Relaxed structures from a DFT study of an N vacancy near the interface of Si3N4 on the polar faces of GaN

They can include metastable forms and reference structures, such as a clean host or a free molecule. Learned potentials proposed many of the starting structures, and made any amorphous part.

A periodic cell (Ga75H21N145Si50, charge +1), relaxed in HSE06:
291
Lattice="11.4786 0 0 -0.4415 11.4701 0 -0.2932 -0.2245 23.9293" pbc="T T T"
H 7.279 10.242 0.044
N 10.173 1.188 0.453
N 0.038 6.576 0.517
N 9.188 4.366 0.688
N 6.112 4.928 0.746
N 7.009 1.921 0.799
N 3.867 2.644 0.796
N 0.776 3.513 0.821
N 10.544 9.594 0.794
N 4.287 11.067 0.828
N 1.692 0.389 0.867
N 3.064 5.732 0.864
N 8.303 7.318 0.922
N 5.265 8.044 0.92
N 2.17 8.816 0.853
N 7.426 10.364 1.03
Ga 8.747 2.461 1.267
Ga 10.14 7.795 1.344
Ga 9.242 10.93 1.339
Ga 0.412 1.638 1.374
Ga 5.701 3.119 1.412
Ga 2.602 4.032 1.44
Ga 10.969 4.829 1.409
Ga 7.838 5.521 1.448
Ga 4.749 6.227 1.425
Ga 1.787 6.986 1.36
Ga 0.847 10.139 1.411
Ga 6.535 0.234 1.464
Ga 3.365 0.87 1.497
Ga 3.912 9.296 1.529
Ga 7.001 8.575 1.58
N 0.357 1.714 3.345
N 8.8 2.478 3.274
N 10.973 4.802 3.329
N 1.695 7.06 3.347
N 10.109 7.816 3.307
N 9.224 10.912 3.311
N 6.536 0.17 3.411
N 3.474 0.925 3.43
N 5.657 3.23 3.366
N 2.578 3.968 3.389
N 7.873 5.521 3.369
N 4.817 6.289 3.389
N 3.911 9.338 3.438
N 0.816 10.095 3.379
N 7.006 8.585 3.478
Ga 1.679 0.424 4.006
Ga 10.095 1.213 4.003
Ga 7.016 1.971 3.969
Ga 3.904 2.713 4.04
Ga 0.81 3.484 3.997
Ga 9.215 4.245 3.979
Ga 6.104 5.002 4.023
Ga 3.024 5.776 3.978
Ga -0.049 6.573 4.014
Ga 8.355 7.305 4.019
Ga 2.121 8.831 4.034
Ga 10.532 9.616 3.987
Ga 7.459 10.402 4.02
Ga 5.232 8.055 4.072
Ga 4.347 11.133 4.073
N 7.008 1.975 5.937
N 9.215 4.263 5.931
N 3.02 5.791 5.945
N 10.527 9.632 5.944
N 1.687 0.443 5.974
N 10.093 1.211 5.964
N 3.903 2.731 5.986
N 0.81 3.498 5.953
N 6.116 5.018 5.963
N -0.067 6.569 5.96
N 8.345 7.329 5.958
N 5.227 8.082 6.002
N 2.128 8.86 5.98
N 7.455 10.401 5.968
N 4.344 11.148 6.012
Ga 6.561 0.197 6.607
Ga 3.445 0.954 6.629
Ga 0.38 1.721 6.629
Ga 8.763 2.483 6.59
Ga 5.675 3.232 6.598
Ga 2.576 4.013 6.602
Ga 10.979 4.777 6.59
Ga 7.885 5.541 6.566
Ga 4.782 6.286 6.601
Ga 1.71 7.071 6.596
Ga 10.103 7.863 6.606
Ga 7.006 8.611 6.581
Ga 3.893 9.358 6.619
Ga 0.807 10.137 6.63
Ga 9.217 10.899 6.617
N 8.757 2.499 8.544
N 5.666 3.238 8.55
N 10.988 4.793 8.544
N 7.878 5.569 8.503
N 4.786 6.292 8.549
N 1.712 7.09 8.538
N 6.997 8.628 8.524
N 6.547 0.195 8.569
N 3.444 0.967 8.586
N 0.388 1.728 8.603
N 2.574 4.021 8.56
N 10.105 7.904 8.556
N 3.888 9.359 8.56
N 0.814 10.15 8.603
N 9.214 10.909 8.578
Ga 9.201 4.306 9.129
Ga -0.058 6.604 9.144
Ga 8.332 7.357 9.128
Ga 5.234 8.088 9.139
Ga 10.084 1.23 9.197
Ga 6.991 1.98 9.192
Ga 3.894 2.755 9.213
Ga 0.827 3.518 9.237
Ga 6.128 5.022 9.154
Ga 3.009 5.805 9.194
Ga 2.13 8.86 9.226
Ga 7.443 10.398 9.19
Ga 4.319 11.143 9.179
Ga 1.706 0.445 9.289
Ga 10.543 9.678 9.287
N 8.338 7.394 11.047
N 10.059 1.256 11.14
N 9.19 4.359 11.055
N 6.138 5.003 11.106
N 3.001 5.821 11.139
N -0.066 6.651 11.067
N 5.246 8.073 11.078
N 4.279 11.105 11.122
N 6.987 1.972 11.165
N 3.891 2.774 11.174
N 0.818 3.543 11.233
N 2.14 8.846 11.189
N 7.429 10.406 11.161
N 1.723 0.442 11.286
N 10.551 9.754 11.326
Ga 6.481 0.163 11.722
Ga 8.77 2.582 11.693
Ga 10.952 4.883 11.65
Ga 7.864 5.643 11.721
Ga 4.796 6.28 11.682
Ga 10.083 7.91 11.745
Ga 6.996 8.605 11.715
Ga 3.924 9.294 11.75
Ga 3.501 0.982 11.846
Ga 0.346 1.729 11.849
Ga 5.665 3.241 11.764
Ga 1.671 7.064 11.821
Ga 2.59 4.072 11.901
Ga 9.125 11.012 11.859
Ga 0.922 10.116 12.014
H 0.198 1.546 13.394
H 3.868 1.175 13.458
N 8.942 2.982 13.542
N 6.096 -0.009 13.558
N 10.784 5.224 13.586
N 8.07 5.81 13.644
N 5.011 6.156 13.575
N 9.982 7.842 13.65
N 6.976 8.33 13.621
N 1.392 7.144 13.749
N 2.916 4.327 13.779
N 4.04 8.706 13.758
N 5.556 3.18 13.859
N 9.003 0.017 13.952
H -0.029 4.56 14.003
N 1.552 9.824 13.986
H 6.522 3.434 14.086
Si 9.142 4.603 14.075
H 4.238 9.647 14.125
Si 8.385 7.449 14.174
Si 5.483 7.653 14.2
Si 4.516 4.715 14.301
Si -0.23 6.856 14.265
H 0.445 2.688 14.438
Si 5.559 1.352 14.521
Si 2.37 8.349 14.495
H 9.304 10.997 14.495
Si 6.939 11.21 14.649
Si 8.825 1.739 14.689
N 7.233 1.419 15.249
N 0.55 3.414 15.151
Si 2.165 3.943 15.257
Si 0.874 10.597 15.278
N 1.505 0.811 15.501
N 9.199 4.351 15.74
N 10.653 10.665 15.699
N 3.371 2.768 15.805
N 4.647 0.513 15.903
N 10.084 1.854 15.891
N 5.677 7.716 15.919
N 8.45 7.904 15.893
N 4.64 4.936 16.017
N -0.391 6.805 16.017
N 6.578 10.267 16.021
Si 3.016 1.202 16.226
Si 10.599 3.471 16.151
N 2.787 8.046 16.198
Si -0.118 0.828 16.268
H 9.053 5.139 16.353
N 1.937 5.235 16.449
Si 7.018 8.652 16.474
H 6.637 2.285 16.744
Si 4.597 3.428 16.823
Si 9.817 7.62 16.9
Si 4.359 7.949 16.924
N 1.252 10.03 16.928
Si 5.184 10.909 16.944
Si 3.438 5.399 17.218
Si 0.475 5.754 17.16
Si -0.394 10.235 17.324
N 5.963 2.666 17.431
N 11.062 4.194 17.604
Si 2.47 9.159 17.627
N 4.194 9.605 17.565
H 6.87 6.072 17.79
N 2.625 1.297 17.878
N -0.157 0.364 18.011
N 10.268 8.952 17.958
N 9.456 6.457 18.088
N 4.077 6.691 18.124
N 3.632 3.953 18.174
N 6.998 8.849 18.197
N 6.553 0.2 18.344
H 2.001 0.601 18.254
N 0.62 6.761 18.58
Si 7.977 6.048 18.761
Si 6.031 1.771 18.881
Si 2.885 2.619 18.89
Si 10.08 3.895 19.037
Si 7.232 10.445 18.963
N 9.632 2.232 19.176
Si 10.357 0.699 19.427
N 8.438 4.533 19.394
Si 10.611 6.49 19.403
N 2.13 8.812 19.383
N 8.901 10.714 19.506
H 8.725 2.25 19.636
Si 6.456 8.15 19.745
Si 10.056 9.3 19.653
N 4.33 1.956 19.767
Si 4.276 6.221 19.834
Si 1.616 7.222 19.939
N 1.647 2.958 20.043
N -0.433 4.922 20.047
N 5.439 4.863 20.182
N 7.472 6.867 20.22
N 6.635 2.593 20.27
N 2.585 5.811 20.256
N 4.869 7.84 20.346
N 9.889 7.754 20.327
N 6.511 9.778 20.369
N 2.294 0.228 20.464
Si 7.159 4.238 20.464
Si 1.24 4.592 20.61
N -0.058 9.88 20.596
Si 1.693 9.98 20.645
Si 4.036 0.389 20.674
Si 5.04 3.248 20.717
Si 1.257 1.494 21.049
Si 4.609 9.515 20.988
N 11.06 0.906 21.129
H -0.397 10.704 21.109
N 0.694 7.291 21.521
Si 8.684 7.341 21.466
H 0.141 8.146 21.49
N 2.995 9.665 21.891
Si 7.195 10.051 21.949
N 8.358 0.231 22.188
N 7.352 4.354 22.201
N 4.536 3.481 22.325
N 0.816 4.748 22.308
N 9.56 5.973 22.331
N 8.148 8.699 22.302
N 4.161 0.825 22.369
Si 9.829 1.205 22.53
N 10.121 2.982 22.522
H 5.336 6.027 22.549
N 5.454 10.008 22.491
H 7.606 0.772 22.634
N 1.707 2.188 22.558
Si -0.146 6.156 22.625
Si 8.977 4.36 22.855
Si 5.741 4.663 22.934
Si 3.456 2.261 23.009
Si 0.405 3.273 23.029
Si 3.986 10.734 23.031
H 10.201 9.371 23.704
H 7.946 7.259 23.845
H 5.005 7.895 23.834
H 1.961 8.625 23.763

A periodic cell (Ga75H21N145Si50, net moment 1 μB), relaxed in HSE06:
291
Lattice="11.4786 0 0 -0.4415 11.4701 0 -0.2932 -0.2245 23.9293" pbc="T T T"
H 7.291 10.252 0.036
N 10.172 1.198 0.444
N 0.043 6.597 0.532
N 9.203 4.377 0.679
N 7.014 1.94 0.807
N 3.867 2.655 0.771
N 0.785 3.524 0.808
N 6.156 4.961 0.788
N 2.176 8.833 0.84
N 10.547 9.609 0.793
N 4.295 11.093 0.77
N 1.692 0.404 0.855
N 3.076 5.75 0.876
N 8.318 7.334 0.936
N 5.274 8.063 0.914
N 7.428 10.379 1.024
Ga 8.755 2.474 1.25
Ga 9.243 10.946 1.328
Ga 6.532 0.249 1.438
Ga 0.412 1.652 1.357
Ga 5.699 3.14 1.391
Ga 2.615 4.038 1.419
Ga 10.979 4.839 1.399
Ga 4.767 6.243 1.422
Ga 1.797 7.003 1.355
Ga 10.149 7.812 1.35
Ga 0.852 10.155 1.395
Ga 3.376 0.888 1.454
Ga 7.872 5.538 1.466
Ga 3.923 9.33 1.49
Ga 7.01 8.59 1.574
N 0.361 1.723 3.335
N 8.807 2.488 3.27
N 10.981 4.811 3.324
N 1.7 7.071 3.346
N 10.116 7.828 3.314
N 9.228 10.921 3.306
N 6.539 0.179 3.396
N 3.479 0.934 3.404
N 5.66 3.241 3.358
N 2.584 3.976 3.378
N 7.89 5.531 3.385
N 4.825 6.301 3.39
N 3.917 9.352 3.412
N 0.821 10.105 3.369
N 7.012 8.595 3.476
Ga 7.019 1.98 3.949
Ga 1.688 0.434 3.985
Ga 10.099 1.221 3.994
Ga 3.909 2.718 4.023
Ga 0.818 3.492 3.984
Ga 9.226 4.249 3.979
Ga 6.112 5.01 4.014
Ga 3.031 5.782 3.964
Ga -0.042 6.581 4.009
Ga 8.362 7.317 4.021
Ga 2.13 8.843 4.018
Ga 10.538 9.628 3.98
Ga 7.461 10.413 4.009
Ga 5.234 8.069 4.059
Ga 4.35 11.145 4.054
N 7.011 1.978 5.927
N 0.814 3.501 5.945
N 9.221 4.264 5.933
N 3.024 5.792 5.937
N 10.53 9.636 5.94
N 1.69 0.447 5.96
N 10.096 1.214 5.958
N 3.906 2.733 5.975
N 6.119 5.021 5.959
N -0.063 6.571 5.959
N 8.347 7.334 5.962
N 5.229 8.087 5.994
N 2.133 8.864 5.968
N 7.456 10.406 5.962
N 4.346 11.151 5.999
Ga 6.562 0.201 6.598
Ga 3.449 0.957 6.619
Ga 0.383 1.723 6.619
Ga 8.765 2.484 6.584
Ga 5.677 3.234 6.588
Ga 2.58 4.014 6.594
Ga 10.985 4.778 6.587
Ga 7.888 5.542 6.562
Ga 4.785 6.289 6.592
Ga 1.715 7.074 6.587
Ga 10.107 7.866 6.602
Ga 7.006 8.616 6.576
Ga 3.896 9.363 6.611
Ga 0.811 10.141 6.617
Ga 9.218 10.902 6.612
N 8.757 2.495 8.54
N 5.666 3.234 8.542
N 10.99 4.788 8.542
N 7.878 5.563 8.501
N 4.786 6.287 8.543
N 1.714 7.087 8.532
N 6.995 8.626 8.522
N 6.546 0.193 8.562
N 3.445 0.963 8.576
N 0.387 1.726 8.594
N 2.575 4.017 8.555
N 10.107 7.901 8.553
N 3.889 9.356 8.553
N 0.814 10.145 8.591
N 9.212 10.907 8.575
Ga 9.203 4.299 9.128
Ga -0.056 6.599 9.139
Ga 8.331 7.353 9.121
Ga 5.231 8.082 9.136
Ga 10.085 1.226 9.194
Ga 6.991 1.978 9.19
Ga 3.895 2.749 9.211
Ga 0.83 3.513 9.236
Ga 6.126 5.016 9.153
Ga 3.01 5.8 9.193
Ga 2.13 8.857 9.221
Ga 7.44 10.397 9.191
Ga 4.318 11.14 9.178
Ga 1.705 0.44 9.278
Ga 10.544 9.677 9.284
N 8.335 7.383 11.038
N 10.058 1.247 11.138
N 9.191 4.346 11.055
N 6.135 4.989 11.106
N 2.997 5.811 11.139
N -0.068 6.64 11.061
N 5.239 8.055 11.074
N 4.277 11.096 11.118
N 6.987 1.966 11.161
N 3.89 2.762 11.168
N 0.819 3.533 11.234
N 2.136 8.839 11.183
N 7.422 10.4 11.164
N 1.713 0.43 11.26
N 10.548 9.746 11.321
Ga 6.471 0.163 11.728
Ga 8.769 2.57 11.699
Ga 10.953 4.873 11.654
Ga 7.863 5.63 11.717
Ga 4.791 6.261 11.694
Ga 10.08 7.901 11.736
Ga 6.99 8.592 11.707
Ga 3.922 9.285 11.746
Ga 0.349 1.715 11.845
Ga 5.659 3.224 11.771
Ga 1.666 7.058 11.82
Ga 3.484 0.968 11.859
Ga 2.594 4.059 11.909
Ga 9.122 11.004 11.863
Ga 0.92 10.112 12.014
H 3.735 1.124 13.444
H 0.219 1.517 13.391
N 6.1 0.027 13.567
N 8.943 2.961 13.551
N 10.783 5.214 13.588
N 8.069 5.787 13.636
N 5.004 6.12 13.588
N 9.973 7.829 13.635
N 6.965 8.297 13.602
N 1.379 7.15 13.743
N 4.039 8.692 13.745
N 2.923 4.301 13.786
N 5.558 3.151 13.876
N 9.012 0.01 13.956
H -0.031 4.55 14.011
N 1.553 9.833 13.982
H 6.525 3.413 14.095
Si 9.143 4.586 14.077
H 4.244 9.627 14.123
Si 8.379 7.43 14.16
Si 5.476 7.626 14.195
Si 4.523 4.676 14.338
Si -0.24 6.852 14.267
H 0.438 2.66 14.461
Si 2.365 8.352 14.49
H 9.312 10.988 14.502
Si 5.602 1.359 14.59
Si 6.948 11.199 14.647
Si 8.836 1.729 14.717
N 0.539 3.407 15.151
N 7.254 1.399 15.297
Si 2.155 3.933 15.259
Si 0.893 10.608 15.288
N 1.524 0.814 15.559
N 9.191 4.333 15.741
N 10.67 10.663 15.699
N 3.352 2.772 15.835
N 4.655 0.5 15.918
N 10.096 1.845 15.915
N 5.67 7.683 15.907
N 8.442 7.883 15.869
N -0.417 6.805 16.015
N 6.572 10.215 15.973
N 4.654 4.895 16.057
Si 10.6 3.469 16.169
N 2.792 8.046 16.181
Si -0.106 0.817 16.306
Si 3.032 1.211 16.291
H 9.032 5.117 16.358
N 1.91 5.27 16.396
Si 7.011 8.614 16.458
Si 4.524 3.407 16.94
Si 9.785 7.606 16.903
Si 4.361 7.95 16.914
N 1.27 10.021 16.928
Si 5.226 10.884 16.944
H 6.467 2.168 16.959
Si 3.405 5.436 17.184
Si 0.456 5.762 17.154
Si -0.379 10.213 17.323
N 5.763 2.503 17.625
N 11.045 4.222 17.609
Si 2.484 9.149 17.631
N 4.206 9.599 17.552
H 6.803 6.062 17.826
N -0.147 0.332 18.024
N 2.689 1.376 17.96
N 10.273 8.932 17.951
N 9.391 6.448 18.089
N 4.042 6.715 18.109
N 3.496 4.037 18.181
N 7.013 8.785 18.176
N 6.702 0.124 18.271
H 2.169 0.623 18.387
N 0.584 6.759 18.583
Si 7.922 5.998 18.782
H 8.666 2.158 18.873
Si 2.66 2.783 18.945
Si 7.291 10.373 18.94
Si 5.86 1.459 19.056
Si 10.051 3.888 19.051
N 9.638 2.213 19.151
N 8.343 4.435 19.331
Si 10.361 0.688 19.437
Si 10.553 6.527 19.38
N 2.132 8.804 19.371
N 8.936 10.688 19.508
Si 6.468 8.111 19.741
Si 10.088 9.31 19.654
Si 4.241 6.207 19.813
N 1.215 2.991 19.904
Si 1.589 7.227 19.945
N 10.911 4.986 20.069
N 5.417 4.919 20.177
N 7.489 6.848 20.239
N 3.656 2.442 20.27
N 6.363 2.538 20.329
N 2.533 5.805 20.251
N 9.879 7.782 20.331
N 2.303 0.263 20.431
Si 7.094 4.099 20.439
N 4.88 7.782 20.352
N 6.579 9.726 20.352
Si 4.021 0.751 20.544
Si 1.087 4.611 20.595
N -0.015 9.886 20.582
Si 1.741 10.026 20.611
Si 4.872 3.41 20.782
Si 1.225 1.536 21.004
Si 4.597 9.412 20.997
N 11.046 0.892 21.132
H -0.367 10.701 21.102
N 0.682 7.317 21.54
Si 8.679 7.348 21.474
H 0.152 8.187 21.505
N 3.012 9.692 21.861
Si 7.208 10.038 21.932
N 8.357 0.227 22.171
N 7.376 4.293 22.175
N 4.208 0.881 22.315
N 0.765 4.778 22.306
N 8.157 8.696 22.339
N 9.546 5.997 22.357
Si 9.824 1.206 22.503
N 1.717 2.246 22.499
N 10.128 2.982 22.512
N 4.57 3.618 22.451
N 5.467 9.998 22.457
H 7.584 0.785 22.551
H 5.518 6.095 22.588
Si -0.168 6.191 22.637
Si 8.986 4.36 22.832
Si 4.013 10.793 22.949
Si 3.486 2.326 22.955
Si 0.403 3.285 23.014
Si 5.817 4.702 22.974
H 1.956 8.637 23.748
H 10.19 9.376 23.704
H 5.029 7.903 23.827
H 7.967 7.273 23.857

A periodic cell (Ga75H21N145Si50, net moment 1 μB), relaxed in HSE06:
291
Lattice="11.4786 0 0 -0.4415 11.4701 0 -0.2932 -0.2245 23.9293" pbc="T T T"
H 7.294 10.235 0.051
N 10.177 1.195 0.451
N 0.049 6.597 0.527
N 9.207 4.374 0.677
N 4.306 11.104 0.729
N 7.02 1.936 0.804
N 3.873 2.654 0.771
N 0.79 3.522 0.807
N 6.163 4.957 0.793
N 2.182 8.835 0.843
N 10.553 9.608 0.796
N 1.696 0.404 0.851
N 3.082 5.744 0.881
N 8.326 7.332 0.943
N 5.282 8.044 0.973
N 7.434 10.374 1.037
Ga 8.761 2.473 1.252
Ga 9.246 10.943 1.333
Ga 6.538 0.245 1.438
Ga 3.384 0.881 1.444
Ga 0.416 1.65 1.359
Ga 5.708 3.137 1.395
Ga 2.615 4.036 1.423
Ga 10.983 4.84 1.397
Ga 1.804 7.001 1.355
Ga 10.153 7.811 1.352
Ga 0.854 10.156 1.397
Ga 7.88 5.538 1.468
Ga 4.769 6.23 1.45
Ga 3.935 9.34 1.48
Ga 7.021 8.585 1.588
N 0.365 1.722 3.336
N 8.81 2.486 3.271
N 10.986 4.81 3.323
N 1.706 7.069 3.346
N 10.121 7.826 3.317
N 9.233 10.919 3.311
N 6.542 0.177 3.396
N 3.485 0.931 3.397
N 5.665 3.238 3.36
N 2.586 3.972 3.38
N 7.894 5.529 3.388
N 4.826 6.291 3.411
N 3.921 9.357 3.407
N 0.824 10.105 3.369
N 7.019 8.593 3.49
Ga 1.693 0.434 3.983
Ga 10.103 1.219 3.995
Ga 7.023 1.977 3.952
Ga 3.913 2.715 4.022
Ga 0.82 3.49 3.986
Ga 9.231 4.248 3.98
Ga 6.119 5.005 4.022
Ga 3.03 5.778 3.973
Ga -0.037 6.58 4.01
Ga 8.368 7.315 4.026
Ga 2.135 8.844 4.015
Ga 10.542 9.627 3.982
Ga 7.465 10.412 4.012
Ga 5.236 8.069 4.058
Ga 4.353 11.144 4.056
N 7.014 1.976 5.928
N 0.817 3.499 5.946
N 9.225 4.263 5.933
N 3.024 5.79 5.943
N 10.533 9.636 5.942
N 1.694 0.447 5.959
N 10.099 1.213 5.959
N 3.908 2.732 5.974
N 6.124 5.018 5.964
N -0.06 6.57 5.959
N 8.351 7.332 5.966
N 5.23 8.086 5.994
N 2.136 8.863 5.967
N 7.459 10.406 5.965
N 4.349 11.151 6
Ga 6.564 0.2 6.6
Ga 3.451 0.956 6.619
Ga 0.386 1.722 6.619
Ga 8.768 2.483 6.585
Ga 5.679 3.232 6.59
Ga 2.582 4.012 6.596
Ga 10.988 4.777 6.588
Ga 7.892 5.54 6.564
Ga 4.787 6.288 6.591
Ga 1.717 7.074 6.588
Ga 10.11 7.865 6.603
Ga 7.008 8.615 6.575
Ga 3.898 9.363 6.611
Ga 0.815 10.14 6.616
Ga 9.221 10.901 6.613
N 8.758 2.495 8.54
N 5.667 3.233 8.543
N 10.992 4.788 8.542
N 7.88 5.562 8.502
N 4.787 6.286 8.542
N 1.715 7.087 8.532
N 6.996 8.627 8.521
N 6.548 0.193 8.563
N 3.446 0.963 8.576
N 0.389 1.725 8.594
N 2.576 4.016 8.555
N 10.109 7.901 8.553
N 3.89 9.357 8.552
N 0.816 10.146 8.59
N 9.214 10.907 8.575
Ga 9.204 4.299 9.129
Ga -0.055 6.599 9.139
Ga 8.332 7.353 9.12
Ga 5.233 8.082 9.134
Ga 10.086 1.226 9.194
Ga 6.992 1.977 9.189
Ga 3.897 2.748 9.211
Ga 0.831 3.512 9.236
Ga 6.127 5.016 9.152
Ga 3.011 5.8 9.191
Ga 2.131 8.857 9.22
Ga 7.441 10.397 9.19
Ga 4.319 11.14 9.178
Ga 1.706 0.44 9.278
Ga 10.546 9.677 9.283
N 8.335 7.384 11.036
N 10.058 1.248 11.138
N 9.191 4.347 11.054
N 6.135 4.99 11.105
N 2.997 5.812 11.137
N -0.068 6.641 11.061
N 5.239 8.056 11.072
N 4.277 11.097 11.117
N 6.988 1.967 11.159
N 3.89 2.762 11.167
N 0.819 3.533 11.233
N 2.136 8.839 11.18
N 7.423 10.402 11.163
N 1.713 0.43 11.259
N 10.548 9.747 11.319
Ga 6.471 0.164 11.726
Ga 8.769 2.571 11.699
Ga 10.953 4.874 11.653
Ga 7.863 5.632 11.716
Ga 4.791 6.262 11.691
Ga 10.079 7.902 11.734
Ga 6.99 8.593 11.704
Ga 3.921 9.286 11.743
Ga 0.349 1.716 11.844
Ga 5.66 3.225 11.769
Ga 1.666 7.058 11.818
Ga 3.484 0.968 11.859
Ga 2.595 4.06 11.905
Ga 9.122 11.006 11.863
Ga 0.921 10.112 12.011
H 3.733 1.126 13.444
H 0.218 1.517 13.39
N 8.94 2.965 13.549
N 6.101 0.035 13.565
N 10.78 5.217 13.586
N 8.067 5.792 13.635
N 5.002 6.121 13.585
N 9.97 7.833 13.632
N 6.963 8.3 13.597
N 1.377 7.151 13.742
N 4.038 8.692 13.741
N 2.925 4.3 13.781
N 5.559 3.152 13.873
N 9.01 0.015 13.954
H -0.035 4.553 14.01
N 1.555 9.832 13.976
H 6.526 3.415 14.092
Si 9.139 4.59 14.076
H 4.242 9.627 14.121
Si 8.376 7.436 14.159
Si 5.474 7.627 14.19
Si 4.525 4.675 14.333
Si -0.244 6.856 14.264
H 0.434 2.663 14.454
Si 2.366 8.351 14.487
H 9.311 10.995 14.501
Si 5.604 1.363 14.59
Si 6.947 11.205 14.645
Si 8.834 1.734 14.716
N 0.537 3.407 15.146
N 7.253 1.405 15.3
Si 2.152 3.935 15.251
Si 0.898 10.612 15.279
N 1.534 0.819 15.547
N 9.186 4.335 15.74
N 10.674 10.674 15.689
N 3.351 2.779 15.836
N 4.656 0.504 15.919
N 10.097 1.849 15.91
N 5.668 7.687 15.9
N 8.437 7.891 15.867
N -0.425 6.808 16.01
N 6.572 10.221 15.968
N 4.659 4.895 16.053
Si 10.597 3.473 16.164
N 2.795 8.042 16.179
Si -0.096 0.828 16.292
Si 3.036 1.216 16.288
H 9.024 5.118 16.357
N 1.904 5.278 16.38
Si 7.005 8.62 16.46
Si 4.514 3.414 16.946
Si 9.779 7.61 16.901
Si 4.367 7.959 16.913
N 1.272 10.024 16.917
Si 5.232 10.885 16.944
H 6.43 2.147 16.989
Si 0.45 5.766 17.144
Si 3.401 5.454 17.16
Si -0.376 10.223 17.313
N 4.2 9.607 17.547
N 11.044 4.23 17.602
Si 2.484 9.15 17.619
N 5.724 2.483 17.654
H 6.796 6.059 17.816
N 10.28 8.937 17.94
N -0.118 0.352 18.008
N 2.681 1.391 17.959
N 9.378 6.458 18.091
N 4.049 6.715 18.101
N 3.481 4.063 18.173
N 6.982 8.798 18.168
N 6.701 0.124 18.277
H 2.115 0.655 18.358
N 0.576 6.758 18.574
H 8.68 2.154 18.835
Si 7.899 6.024 18.79
Si 2.635 2.81 18.927
Si 7.318 10.378 18.946
Si 10.042 3.903 19.041
Si 5.862 1.433 19.078
N 9.643 2.225 19.14
N 8.335 4.448 19.326
Si 10.38 0.706 19.418
Si 10.543 6.538 19.377
N 2.125 8.8 19.354
N 8.975 10.716 19.468
Si 10.091 9.321 19.642
Si 4.244 6.149 19.781
Si 6.426 8.18 19.765
N 1.195 2.99 19.897
Si 1.588 7.22 19.924
N 10.904 4.994 20.063
N 5.432 4.891 20.157
N 2.527 5.791 20.237
N 7.462 6.883 20.232
N 3.636 2.497 20.258
N 6.362 2.512 20.344
N 9.874 7.796 20.332
N 2.303 0.272 20.43
Si 7.101 4.081 20.434
N 4.854 7.71 20.371
N 6.7 9.74 20.357
Si 3.973 0.838 20.535
Si 1.074 4.612 20.59
N -0.005 9.891 20.565
Si 1.744 10.025 20.579
Si 4.883 3.41 20.79
Si 1.211 1.542 21.003
N 11.045 0.893 21.129
H -0.359 10.701 21.091
N 0.69 7.315 21.529
Si 8.663 7.345 21.469
H 0.155 8.182 21.489
Si 4.389 8.627 21.761
N 3.018 9.747 21.821
Si 7.208 9.988 21.937
N 8.354 0.194 22.203
N 7.381 4.278 22.171
N 4.24 0.906 22.283
N 0.762 4.774 22.301
N 9.548 5.988 22.347
N 8.15 8.652 22.393
Si 9.817 1.191 22.511
N 1.726 2.247 22.494
N 10.13 2.971 22.514
N 4.576 3.624 22.453
N 5.461 9.868 22.507
H 7.589 0.757 22.593
H 5.536 6.092 22.587
Si -0.17 6.19 22.631
Si 8.991 4.354 22.829
Si 4.058 10.821 22.895
Si 3.49 2.341 22.962
Si 0.403 3.282 23.013
Si 5.831 4.699 22.981
H 10.19 9.371 23.708
H 1.941 8.634 23.753
H 7.974 7.298 23.865
H 4.995 7.831 23.877
